Relaxed crystal structures

CaPtHf2O6 (Cmmm), relaxed in r2SCAN+rVV10:
{"group": "Cmmm", "cell": {"a": 7.492, "b": 10.275, "c": 3.321}, "sites": [["Pt", "2a", 0, 0, 0], ["Ca", "2b", 0.5, 0, 0], ["Hf", "4f", 0.25, 0.25, 0.5], ["O", "8p", 0.2005, 0.1299, 0], ["O", "4j", 0, 0.3359, 0.5]]}

PaNb3O10 (P6/mmm), relaxed in r2SCAN+rVV10:
{"group": "P6/mmm", "cell": {"a": 7.384, "c": 3.942}, "sites": [["Pa", "1a", 0, 0, 0], ["Nb", "3f", 0.5, 0, 0], ["O", "1b", 0, 0, 0.5], ["O", "3g", 0.5, 0, 0.5], ["O", "6l", 0.1942, 0.3884, 0]]}

ThNb2WO10 (Cmm2), relaxed in r2SCAN+rVV10:
{"group": "Cmm2", "cell": {"a": 7.34, "b": 12.745, "c": 4.179}, "sites": [["Th", "2a", 0, 0, 0], ["W", "2b", 0, 0.5, 0.9243], ["Nb", "4c", 0.25, 0.25, 0.1032], ["O", "2a", 0, 0, 0.5005], ["O", "2b", 0, 0.5, 0.5109], ["O", "4c", 0.25, 0.25, 0.5235], ["O", "4e", 0, 0.1993, 0.0249], ["O", "8f", 0.3153, 0.0998, 0.0125]]}

PaNb3O10 (P6mm), relaxed in r2SCAN+rVV10:
{"group": "P6mm", "cell": {"a": 7.319, "c": 4.072}, "sites": [["Pa", "1a", 0, 0, 0], ["Nb", "3c", 0.5, 0, 0.0941], ["O", "1a", 0, 0, 0.5003], ["O", "3c", 0.5, 0, 0.5288], ["O", "6e", 0.195, 0.805, 1.0185]]}

HfNbWO6(AsO4) (P2), relaxed in r2SCAN+rVV10:
{"group": "P2", "cell": {"a": 6.859, "b": 4.018, "c": 6.69, "beta": 90.26}, "sites": [["Hf", "1a", 0, 0.25, 0], ["Nb", "1d", 0.5, 0.6919, 0.5], ["As", "1c", 0.5, -0.0042, 0], ["W", "1b", 0, -0.0265, 0.5], ["O", "1a", 0, 0.7409, 0], ["O", "1d", 0.5, 0.2503, 0.5], ["O", "2e", 0.3023, 0.2216, 0.0508], ["O", "2e", 0.5467, 0.7615, 0.2103], ["O", "2e", 0.937, 0.2462, 0.3063], ["O", "2e", 0.2126, 0.739, 0.4391]]}

LuHfNb3W3O20 (Cmm2), relaxed in r2SCAN+rVV10:
{"group": "Cmm2", "cell": {"a": 7.282, "b": 12.528, "c": 8.009}, "sites": [["Hf", "2a", 0, 0, -0.0009], ["Lu", "2a", 0, 0, 0.4992], ["W", "2b", 0, 0.5, 0.9594], ["Nb", "2b", 0, 0.5, 0.456], ["Nb", "4c", 0.25, 0.25, 0.0464], ["W", "4c", 0.25, 0.25, 0.5384], ["O", "2a", 0, 0, 0.2404], ["O", "2a", 0, 0, 0.7583], ["O", "2b", 0, 0.5, 0.7425], ["O", "2b", 0, 0.5, 0.2362], ["O", "4c", 0.25, 0.25, 0.2681], ["O", "4c", 0.25, 0.25, 0.755], ["O", "4e", 0, 0.1938, 0.0066], ["O", "8f", 0.3091, 0.0995, -0.002], ["O", "4e", 0, 0.2079, 0.5095], ["O", "8f", 0.302, 0.1041, 0.5009]]}

ZrNbVWO10 (P2), relaxed in r2SCAN+rVV10:
{"group": "P2", "cell": {"a": 6.876, "b": 4.045, "c": 6.814, "beta": 90.24}, "sites": [["Zr", "1a", 0, 0.25, 0], ["Nb", "1d", 0.5, 0.6632, 0.5], ["V", "1c", 0.5, -0.0376, 0], ["W", "1b", 0, -0.0437, 0.5], ["O", "1a", 0, 0.7289, 0], ["O", "1d", 0.5, 0.225, 0.5], ["O", "2e", 0.3057, 0.2014, 0.0444], ["O", "2e", 0.5447, 0.7419, 0.2187], ["O", "2e", 0.9408, 0.2226, 0.3056], ["O", "2e", 0.2106, 0.7186, 0.442]]}

ZrNbWO6(AsO4) (P2), relaxed in r2SCAN+rVV10:
{"group": "P2", "cell": {"a": 6.871, "b": 4.038, "c": 6.7, "beta": 90.51}, "sites": [["Zr", "1a", 0, 0.25, 0], ["Nb", "1d", 0.5, 0.6817, 0.5], ["As", "1c", 0.5, -0.0154, 0], ["W", "1b", 0, -0.0379, 0.5], ["O", "1a", 0, 0.733, 0], ["O", "1d", 0.5, 0.2431, 0.5], ["O", "2e", 0.3035, 0.2103, 0.0512], ["O", "2e", 0.547, 0.752, 0.2106], ["O", "2e", 0.9343, 0.2346, 0.3082], ["O", "2e", 0.2127, 0.7302, 0.438]]}

ZrNb2WO10 (P1), relaxed in r2SCAN:
{"group": "P1", "cell": {"a": 7.437, "b": 7.457, "c": 3.87, "alpha": 89.9, "beta": 90.17, "gamma": 119.95}, "sites": [["Zr", "1a", 0.038, 0.048, 0], ["W", "1a", 0.47, 0.0144, 0.9323], ["Nb", "1a", -0.0196, 0.5216, 0.0425], ["Nb", "1a", 0.4701, 0.5137, 0.0541], ["O", "1a", -0.0496, 0.0001, 0.4998], ["O", "1a", 0.4568, 0.0125, 0.4799], ["O", "1a", 1.0055, 0.5339, 0.5071], ["O", "1a", 0.4473, 0.5102, 0.5169], ["O", "1a", 0.3636, 0.2072, -0.0011], ["O", "1a", 0.1379, 0.3694, 1.008], ["O", "1a", 0.7346, 0.2206, -0.0078], ["O", "1a", 0.5074, 0.7927, 0.9984], ["O", "1a", 0.7489, 0.5809, 0.0148], ["O", "1a", 0.1589, 0.8314, 0.9948]]}

ZrNbWO6(AsO4) (P42), relaxed in r2SCAN+rVV10:
{"group": "P4_2", "cell": {"a": 6.786, "c": 8.056}, "sites": [["Zr", "2a", 0, 0, 0.125], ["Nb", "2b", 0.5, 0.5, 0.3397], ["As", "2c", 0, 0.5, 0.4881], ["W", "2c", 0, 0.5, 0.9825], ["O", "2a", 0, 0, 0.3667], ["O", "2b", 0.5, 0.5, 0.1197], ["O", "4d", 0.3061, 0.0538, 0.1075], ["O", "4d", 0.5497, 0.2085, 0.8731], ["O", "4d", 0.9357, 0.3064, 0.1146], ["O", "4d", 0.2149, 0.4375, 0.8655]]}

ZrNbMoO6(AsO4) (P42), relaxed in r2SCAN+rVV10:
{"group": "P4_2", "cell": {"a": 6.775, "c": 8.054}, "sites": [["Zr", "2a", 0, 0, 0.125], ["Nb", "2b", 0.5, 0.5, 0.341], ["As", "2c", 0, 0.5, 0.4888], ["Mo", "2c", 0, 0.5, 0.984], ["O", "2a", 0, 0, 0.3667], ["O", "2b", 0.5, 0.5, 0.1208], ["O", "4d", 0.3058, 0.0543, 0.1078], ["O", "4d", 0.5499, 0.2083, 0.8735], ["O", "4d", 0.9347, 0.3074, 0.1144], ["O", "4d", 0.2139, 0.4375, 0.867]]}

ZrNbReSiO10 (P42), relaxed in r2SCAN:
{"group": "P4_2", "cell": {"a": 6.753, "c": 8.103}, "sites": [["Zr", "2a", 0, 0, 0.125], ["Nb", "2b", 0.5, 0.5, 0.3444], ["Si", "2c", 0, 0.5, 0.4912], ["Re", "2c", 0, 0.5, 0.9836], ["O", "2a", 0, 0, 0.3638], ["O", "2b", 0.5, 0.5, 0.1249], ["O", "4d", 0.3022, 0.0386, 0.0978], ["O", "4d", 0.5336, 0.214, 0.8827], ["O", "4d", 0.9326, 0.3131, 0.1138], ["O", "4d", 0.2017, 0.4366, 0.8638]]}

ZrNb2WO4(AsO4)4 (P4), relaxed in r2SCAN:
{"group": "P4", "cell": {"a": 9.336, "c": 4.074}, "sites": [["Zr", "1a", 0, 0, 0.263], ["W", "1b", 0.5, 0.5, 0.2548], ["Nb", "2c", 0, 0.5, 0.6896], ["As", "4d", 0.251, 0.7514, 0.9772], ["O", "1a", 0, 0, 0.7419], ["O", "1b", 0.5, 0.5, 0.6804], ["O", "2c", 0, 0.5, 0.2562], ["O", "4d", 0.1849, 0.867, 0.2398], ["O", "4d", 0.3337, 0.6131, 0.1869], ["O", "4d", 0.3818, 0.8222, 0.7471], ["O", "4d", 0.1252, 0.67, 0.75]]}

ZrNb2WO4(AsO4)4 (P4), relaxed in r2SCAN+rVV10:
{"group": "P4", "cell": {"a": 9.26, "c": 4.045}, "sites": [["Zr", "1a", 0, 0, 0.2643], ["W", "1b", 0.5, 0.5, 0.2595], ["Nb", "2c", 0, 0.5, 0.6866], ["As", "4d", 0.2514, 0.7516, 0.9774], ["O", "1a", 0, 0, 0.7467], ["O", "1b", 0.5, 0.5, 0.6886], ["O", "2c", 0, 0.5, 0.2492], ["O", "4d", 0.1897, 0.8711, 0.2413], ["O", "4d", 0.3297, 0.6099, 0.1909], ["O", "4d", 0.3857, 0.8176, 0.7446], ["O", "4d", 0.1218, 0.6743, 0.748]]}

ZrNb2WO4(AsO4)4 (I4), relaxed in r2SCAN+rVV10:
{"group": "I4", "cell": {"a": 9.272, "c": 8.031}, "sites": [["Zr", "2a", 0, 0, 0.1327], ["W", "2a", 0, 0, 0.6187], ["Nb", "4b", 0, 0.5, 0.3439], ["As", "8c", 0.2531, 0.7499, 0.989], ["O", "2a", 0, 0, 0.3791], ["O", "2a", 0, 0, 0.8408], ["O", "4b", 0, 0.5, 0.1231], ["O", "8c", 0.1862, 0.8805, 0.1066], ["O", "8c", 0.3275, 0.6195, 0.1108], ["O", "8c", 0.3837, 0.8193, 0.8686], ["O", "8c", 0.1205, 0.6756, 0.8755]]}

ZrNb2WO4(AsO4)4 (Pm), relaxed in r2SCAN+rVV10:
{"group": "Pm", "cell": {"a": 11.616, "b": 5.522, "c": 6.862, "beta": 91.36}, "sites": [["W", "1a", 0.0632, 0, 0.3417], ["Nb", "1a", 0.5507, 0, 0.1668], ["Zr", "1b", 0.93, 0.5, 0.6634], ["Nb", "1b", 0.4443, 0.5, 0.8317], ["As", "1a", 0.3474, 0, 0.516], ["As", "1a", 0.8386, 0, 0.9687], ["As", "1b", 0.6458, 0.5, 0.4743], ["As", "1b", 0.1603, 0.5, 0.0397], ["O", "1a", 0.2016, 0, 0.5008], ["O", "1a", 0.7095, 0, 0.0695], ["O", "1b", 0.7892, 0.5, 0.4747], ["O", "1b", 0.2968, 0.5, 0.9634], ["O", "1a", 0.3949, 0, 0.2875], ["O", "1a", 0.9382, 0, 0.1521], ["O", "1b", 0.5964, 0.5, 0.702], ["O", "1b", 0.0744, 0.5, 0.841], ["O", "2c", 0.0029, 0.2393, 0.4799], ["O", "2c", 0.5011, 0.2477, -0.007], ["O", "2c", 0.1426, 0.247, 0.1699], ["O", "2c", 0.5976, 0.2499, 0.3632], ["O", "2c", 0.8539, 0.2448, 0.8331], ["O", "2c", 0.3853, 0.2518, 0.634]]}
